Relaxed crystal structures

LiMnO2 (Pmmn), relaxed in r2SCAN+rVV10:
{"group": "Pmmn", "origin": 2, "cell": {"a": 2.79, "b": 4.54, "c": 5.691}, "sites": [["Mn", "2a", 0.25, 0.25, 0.6352], ["Li", "2a", 0.25, 0.25, 0.118], ["O", "2b", 0.25, 0.75, 0.14], ["O", "2b", 0.25, 0.75, 0.6014]]}

KMnO2 (C2/m), relaxed in r2SCAN+rVV10:
{"group": "C2/m", "cell": {"a": 5.998, "b": 2.884, "c": 6.371, "beta": 111.94}, "sites": [["Mn", "2a", 0, 0, 0], ["K", "2d", 0, 0.5, 0.5], ["O", "4i", 0.3125, 0, 0.8195]]}

RbMnO2 (C2/m), relaxed in r2SCAN+rVV10:
{"group": "C2/m", "cell": {"a": 6.193, "b": 2.933, "c": 6.66, "beta": 112.07}, "sites": [["Mn", "2a", 0, 0, 0], ["Rb", "2d", 0, 0.5, 0.5], ["O", "4i", 0.3202, 0, 0.8293]]}

KMnO2 (Pmmn), relaxed in r2SCAN+rVV10:
{"group": "Pmmn", "origin": 2, "cell": {"a": 2.877, "b": 5.131, "c": 6.982}, "sites": [["Mn", "2a", 0.25, 0.25, 0.6109], ["K", "2a", 0.25, 0.25, 0.1222], ["O", "2b", 0.25, 0.75, 0.2068], ["O", "2b", 0.25, 0.75, 0.5703]]}

RbMnO2 (P21/m), relaxed in r2SCAN+rVV10:
{"group": "P2_1/m", "cell": {"a": 6.242, "b": 2.935, "c": 7.053, "beta": 70.25}, "sites": [["Mn", "2e", 0.3391, 0.25, 0.6712], ["Rb", "2e", 0.1971, 0.25, 0.2032], ["O", "2e", 0.6782, 0.25, 0.1517], ["O", "2e", 0.6985, 0.25, 0.497]]}

KMnO2 (P21/m), relaxed in r2SCAN+rVV10:
{"group": "P2_1/m", "cell": {"a": 5.374, "b": 2.879, "c": 6.923, "beta": 86.49}, "sites": [["Mn", "2e", 0.2902, 0.25, 0.6184], ["K", "2e", 0.2378, 0.25, 0.1295], ["O", "2e", 0.739, 0.25, 0.1985], ["O", "2e", 0.708, 0.25, 0.5654]]}

KMnO2 (P21/m), relaxed in r2SCAN+rVV10:
{"group": "P2_1/m", "cell": {"a": 6.808, "b": 2.872, "c": 6.327, "beta": 116.88}, "sites": [["Mn", "2e", 0.2971, 0.25, 0.9758], ["K", "2e", 0.7668, 0.25, 0.5512], ["O", "2e", 0.533, 0.25, 0.8164], ["O", "2e", 0.8834, 0.25, 0.2004]]}

SrMn2O4 (Ama2), relaxed in r2SCAN+rVV10:
{"group": "Ama2", "cell": {"a": 9.788, "b": 10.171, "c": 3.245}, "sites": [["Sr", "4b", 0.25, 0.4019, 0.06], ["Mn", "8c", 0.0686, 0.1436, 0.059], ["O", "4a", 0, 0, 0.3956], ["O", "4b", 0.25, 0.0817, 0.0482], ["O", "8c", 0.1021, 0.2682, 0.596]]}

SrMn2O4 (P21/m), relaxed in r2SCAN+rVV10:
{"group": "P2_1/m", "cell": {"a": 3.225, "b": 9.889, "c": 5.092, "beta": 79.56}, "sites": [["Sr", "2e", 0.0635, 0.25, 0.7934], ["Mn", "4f", 0.3645, 0.0665, 0.2732], ["O", "2a", 0, 0, 0], ["O", "2e", 0.4099, 0.25, 0.1647], ["O", "4f", 0.6781, 0.1014, 0.5496]]}

CaMn2O4 (Ama2), relaxed in r2SCAN+rVV10:
{"group": "Ama2", "cell": {"a": 9.625, "b": 9.903, "c": 3.106}, "sites": [["Ca", "4b", 0.25, 0.3967, 0.06], ["Mn", "8c", 0.0682, 0.138, 0.0543], ["O", "4a", 0, 0, 0.4578], ["O", "4b", 0.25, 0.0666, 0.0471], ["O", "8c", 0.1069, 0.2729, 0.5936]]}

KMnO2 (Pmn21), relaxed in r2SCAN+rVV10:
{"group": "Pmn2_1", "cell": {"a": 2.867, "b": 6.882, "c": 5.298}, "sites": [["Mn", "2a", 0, 0.6193, 0.25], ["K", "2a", 0, 0.1336, 0.2539], ["O", "2a", 0, 0.1951, 0.7591], ["O", "2a", 0, 0.5534, 0.6559]]}
